Relaxed point defects in Hf2ZrN (Cmmm)

Each is one defect in a periodic cell, named by the atoms that it adds and removes. Nearby atoms may have rearranged, and its site needn't be the most stable one. Unless it was free, the lattice is the bulk crystal's, which may come from another functional.

One interstitial He atom (HeHf6N3Zr3), relaxed in r2SCAN with the lattice free:
13
Lattice="-4.9405 0.0033 3.2123 -7.4077 -4.543 9.6368 -7.4107 4.5582 9.6417" pbc="T T T"
N -5.008 0.054 4.832
Hf -5.018 -1.44 6.427
Hf -5.018 1.497 6.425
Zr -7.485 -0.155 8.031
He -7.499 1.982 8.036
Hf -7.537 -3.064 9.608
Hf -7.475 3.132 9.698
N -9.965 0.057 11.231
Zr -9.957 4.521 11.26
Hf -9.97 -1.418 12.799
Hf -9.907 1.488 12.877
Zr -12.428 -0.028 14.448
N -14.897 -0.009 17.671
